Relaxed structures: R-3 ZnSnF6(01-12) on P42/mnm SnO2(100)

3 cells of ZnSnF6(01-12) on 5 of SnO2(100), with [2-1-10] along [010]; the film is strained by −2.6% and −5.0% in the plane and +0.9% along its normal. The learned potential PET-MAD placed the film on the substrate, for up to three pairs of terminations. DFT then relaxed up to 6 Å on each side of the interface, with the rest of the substrate held and the rest of the film rigid, and the same atoms of each slab alone.

The interface (90 F, 80 O, 55 Sn and 15 Zn atoms), relaxed in r2SCAN+rVV10:
240
Lattice="0 4.7519 0 -16.0241 0 0 0 0 50.4" pbc="T T F"
O -12.82 1.725 6.517
O -9.615 1.725 6.517
O -6.41 1.725 6.517
O -3.206 1.725 6.517
O -0.001 1.725 6.517
Sn -14.423 2.321 7.551
Sn -11.218 2.321 7.551
Sn -8.013 2.321 7.551
Sn -4.808 2.321 7.551
Sn -1.603 2.321 7.551
O -12.819 3.425 8.41
O -9.614 3.425 8.41
O -6.41 3.425 8.41
O -3.205 3.425 8.41
O 0 3.425 8.41
O -14.423 0.973 9.068
O -11.218 0.973 9.068
O -8.013 0.973 9.068
O -4.809 0.973 9.068
O -1.604 0.973 9.068
Sn -12.821 0.005 9.953
Sn -9.616 0.005 9.953
Sn -6.411 0.005 9.953
Sn -3.206 0.005 9.953
Sn -0.001 0.005 9.953
O -14.423 3.822 10.861
O -11.218 3.822 10.861
O -8.013 3.822 10.861
O -4.809 3.822 10.861
O -1.604 3.822 10.861
O -12.819 1.451 11.412
O -9.614 1.451 11.412
O -6.41 1.451 11.412
O -3.205 1.451 11.412
O 0 1.451 11.412
Sn -14.422 2.376 12.325
Sn -11.217 2.376 12.325
Sn -8.012 2.376 12.325
Sn -4.807 2.376 12.325
Sn -1.602 2.376 12.325
O -12.819 3.3 13.249
O -9.614 3.3 13.249
O -6.41 3.3 13.249
O -3.205 3.3 13.249
O 0 3.3 13.249
O -14.422 0.923 13.777
O -11.217 0.923 13.777
O -8.012 0.923 13.777
O -4.807 0.923 13.777
O -1.602 0.923 13.777
Sn -12.819 0 14.701
Sn -9.614 0 14.701
Sn -6.41 0 14.701
Sn -3.205 0 14.701
Sn 0 0 14.701
O -14.422 3.828 15.624
O -11.217 3.828 15.624
O -8.012 3.828 15.624
O -4.807 3.828 15.624
O -1.602 3.828 15.624
O -12.819 1.452 16.153
O -9.614 1.452 16.153
O -6.41 1.452 16.153
O -3.205 1.452 16.153
O 0 1.452 16.153
Sn -14.422 2.376 17.077
Sn -11.217 2.376 17.077
Sn -8.012 2.376 17.077
Sn -4.807 2.376 17.077
Sn -1.602 2.376 17.077
O -12.819 3.3 18
O -9.614 3.3 18
O -6.41 3.3 18
O -3.205 3.3 18
O 0 3.3 18
O -14.422 0.923 18.529
O -11.217 0.923 18.529
O -8.012 0.923 18.529
O -4.807 0.923 18.529
O -1.602 0.923 18.529
Sn -12.819 0 19.453
Sn -9.614 0 19.453
Sn -6.41 0 19.453
Sn -3.205 0 19.453
Sn 0 0 19.453
O -14.414 3.842 20.38
O -8.018 3.844 20.401
O -4.818 3.833 20.391
O -1.602 3.824 20.358
O -11.209 3.851 20.396
O -15.999 1.466 20.868
O -12.805 1.47 20.894
O -9.614 1.473 20.915
O -6.433 1.464 20.893
O -3.222 1.458 20.869
Sn -4.816 2.338 21.812
Sn -14.418 2.376 21.812
Sn -11.202 2.397 21.84
Sn -8.029 2.377 21.848
Sn -1.594 2.358 21.79
O -3.203 3.251 22.713
O -0.001 3.298 22.721
O -6.418 3.235 22.787
O -12.815 3.278 22.765
O -9.605 3.343 22.833
O -1.606 0.82 23.098
O -4.857 0.839 23.237
O -14.397 0.898 23.24
O -7.979 0.948 23.324
O -11.217 0.954 23.27
Sn -3.181 4.697 24.139
Sn -0.022 0.016 24.179
Sn -12.848 4.745 24.152
Sn -6.365 4.656 24.207
Sn -9.609 0.092 24.3
F -3.281 1.719 25.104
F -15.981 1.884 25.095
O -4.728 3.728 25.121
O -14.447 3.854 25.141
F -9.727 2.047 25.348
O -11.322 4.192 25.296
O -1.598 4.203 25.308
O -7.923 4.215 25.407
F -13.112 1.479 25.963
F -5.453 1.126 26.229
F -7.65 1.772 26.763
Sn -14.74 2.493 26.802
Sn -4.126 2.536 26.871
F -15.559 0.695 27.021
F -10.027 0.433 27.12
Zn -1.449 0.101 27.235
F -2.253 1.946 27.161
Zn -11.928 4.739 27.186
Zn -6.952 0.031 27.29
Sn -9.401 2.299 27.369
F -3.361 4.287 27.44
F -5.796 3.322 27.612
F -13.582 3.919 27.575
F -11.215 2.852 27.691
F -0.287 3.247 27.67
F -8.431 3.801 28.145
F -14.254 1.854 28.7
F -4.122 1.835 28.775
F -11.837 0.667 29.057
F -6.546 0.747 29.1
F -1.222 0.709 29.131
F -9.173 1.555 29.165
F -12.517 3.116 30.309
F -7.154 3.108 30.335
F -1.869 3.113 30.259
F -15.222 3.992 30.268
F -9.908 3.954 30.274
F -4.509 4.027 30.28
Zn -14.278 2.31 30.704
Zn -3.598 2.314 30.738
Zn -8.898 2.393 30.946
Sn -11.592 4.736 30.903
Sn -6.232 4.736 30.896
Sn -0.909 4.712 30.906
F -13.285 0.755 31.482
F -7.944 0.755 31.482
F -2.602 0.755 31.482
F -15.973 1.594 31.474
F -10.632 1.594 31.474
F -5.291 1.594 31.474
F -11.346 4.006 32.699
F -6.004 4.006 32.699
F -0.663 4.006 32.699
F -14.042 3.089 32.77
F -8.7 3.089 32.77
F -3.359 3.089 32.77
F -14.755 0.75 33.998
F -9.414 0.75 33.998
F -4.073 0.75 33.998
F -12.099 1.587 33.984
F -6.757 1.587 33.984
F -1.416 1.587 33.984
Sn -13.802 2.36 34.592
Sn -8.46 2.36 34.592
Sn -3.119 2.36 34.592
Zn -11.132 4.735 34.592
Zn -5.791 4.735 34.592
Zn -0.449 4.735 34.592
F -15.505 3.131 35.197
F -10.163 3.131 35.197
F -4.822 3.131 35.197
F -12.852 3.97 35.188
F -7.51 3.97 35.188
F -2.169 3.97 35.188
F -13.565 1.63 36.413
F -8.224 1.63 36.413
F -2.882 1.63 36.413
F -10.92 0.713 36.484
F -5.578 0.713 36.484
F -0.237 0.713 36.484
F -11.634 3.126 37.712
F -6.292 3.126 37.712
F -0.951 3.126 37.712
F -14.318 3.963 37.699
F -8.977 3.963 37.699
F -3.635 3.963 37.699
Zn -13.352 2.359 38.306
Zn -8.01 2.359 38.306
Zn -2.669 2.359 38.306
Sn -16.021 4.736 38.306
Sn -10.68 4.736 38.306
Sn -5.338 4.736 38.306
F -12.387 0.74 38.918
F -7.046 0.74 38.918
F -1.704 0.74 38.918
F -15.058 1.581 38.914
F -9.716 1.581 38.914
F -4.375 1.581 38.914
F -15.762 3.926 40.077
F -10.421 3.926 40.077
F -5.08 3.926 40.077
F -13.091 3.029 40.281
F -7.75 3.029 40.281
F -2.408 3.029 40.281
F -13.855 0.761 41.465
F -8.514 0.761 41.465
F -3.172 0.761 41.465
F -11.115 1.576 41.462
F -5.774 1.576 41.462
F -0.432 1.576 41.462
Zn -15.536 4.659 41.906
Zn -10.195 4.659 41.906
Zn -4.853 4.659 41.906
Sn -12.84 2.337 42.136
Sn -7.499 2.337 42.136
Sn -2.157 2.337 42.136
F -11.842 3.977 42.642
F -6.501 3.977 42.642
F -1.16 3.977 42.642
F -14.539 3.201 42.719
F -9.197 3.201 42.719
F -3.856 3.201 42.719
F -12.601 1.567 43.855
F -7.259 1.567 43.855
F -1.918 1.567 43.855

The strained slab of R-3 ZnSnF6(01-12) alone (90 F, 15 Sn and 15 Zn atoms), relaxed in r2SCAN+rVV10:
120
Lattice="0 4.7519 0 -16.0241 0 0 0 0 32" pbc="T T F"
F -15.002 3.16 6.737
F -9.664 3.157 6.736
F -4.323 3.16 6.736
F -13.076 1.518 7.893
F -7.735 1.519 7.891
F -2.396 1.518 7.891
F -15.772 0.745 7.976
F -10.431 0.744 7.976
F -5.09 0.746 7.975
Sn -4.093 2.39 8.45
Sn -14.775 2.389 8.451
Sn -9.434 2.388 8.45
Zn -12.076 0.078 8.742
Zn -6.735 0.079 8.741
Zn -1.394 0.079 8.741
F -11.151 3.143 9.129
F -5.811 3.143 9.128
F -0.468 3.144 9.128
F -13.761 3.955 9.13
F -8.42 3.955 9.127
F -3.08 3.956 9.128
F -14.516 1.685 10.302
F -9.175 1.685 10.302
F -3.834 1.688 10.301
F -11.844 0.803 10.557
F -6.503 0.803 10.557
F -1.161 0.802 10.557
F -12.547 3.155 11.698
F -7.206 3.155 11.697
F -1.865 3.155 11.697
F -15.227 3.994 11.691
F -9.886 3.994 11.691
F -4.545 3.993 11.691
Zn -14.267 2.35 12.238
Zn -8.925 2.35 12.238
Zn -3.584 2.35 12.238
Sn -11.585 4.741 12.33
Sn -6.243 4.741 12.33
Sn -0.902 4.741 12.33
F -13.287 0.766 12.909
F -7.946 0.766 12.909
F -2.604 0.766 12.909
F -15.975 1.605 12.901
F -10.634 1.605 12.901
F -5.293 1.605 12.901
F -11.347 4.017 14.126
F -6.006 4.017 14.126
F -0.665 4.017 14.126
F -14.043 3.1 14.197
F -8.702 3.1 14.197
F -3.361 3.1 14.197
F -14.757 0.761 15.425
F -9.416 0.761 15.425
F -4.074 0.761 15.425
F -12.1 1.599 15.411
F -6.759 1.599 15.411
F -1.418 1.599 15.411
Sn -13.804 2.37 16.019
Sn -8.462 2.37 16.019
Sn -3.121 2.37 16.019
Zn -11.134 4.746 16.019
Zn -5.793 4.746 16.019
Zn -0.451 4.746 16.019
F -15.506 3.142 16.623
F -10.165 3.142 16.623
F -4.824 3.142 16.623
F -12.853 3.981 16.615
F -7.512 3.981 16.615
F -2.171 3.981 16.615
F -13.567 1.641 17.84
F -8.226 1.641 17.84
F -2.884 1.641 17.84
F -10.922 0.724 17.911
F -5.58 0.724 17.911
F -0.239 0.724 17.911
F -11.635 3.137 19.139
F -6.294 3.137 19.139
F -0.953 3.137 19.139
F -14.32 3.974 19.125
F -8.979 3.974 19.125
F -3.637 3.974 19.125
Zn -13.354 2.37 19.733
Zn -8.012 2.37 19.733
Zn -2.671 2.37 19.733
Sn -10.682 4.747 19.733
Sn -5.34 4.747 19.733
Sn 0.001 4.747 19.733
F -12.389 0.751 20.344
F -7.048 0.751 20.344
F -1.706 0.751 20.344
F -15.06 1.592 20.341
F -9.718 1.592 20.341
F -4.377 1.592 20.341
F -15.764 3.937 21.504
F -10.423 3.937 21.504
F -5.082 3.937 21.504
F -13.093 3.04 21.707
F -7.751 3.04 21.707
F -2.41 3.04 21.707
F -13.857 0.772 22.892
F -8.515 0.772 22.892
F -3.174 0.772 22.892
F -11.117 1.587 22.889
F -5.776 1.587 22.889
F -0.434 1.587 22.889
Zn -15.538 4.67 23.333
Zn -10.197 4.67 23.333
Zn -4.855 4.67 23.333
Sn -12.842 2.348 23.562
Sn -7.5 2.348 23.562
Sn -2.159 2.348 23.562
F -14.54 3.212 24.146
F -9.199 3.212 24.146
F -3.858 3.212 24.146
F -11.844 3.988 24.069
F -6.503 3.988 24.069
F -1.161 3.988 24.069
F -12.603 1.578 25.282
F -7.261 1.578 25.282
F -1.92 1.578 25.282
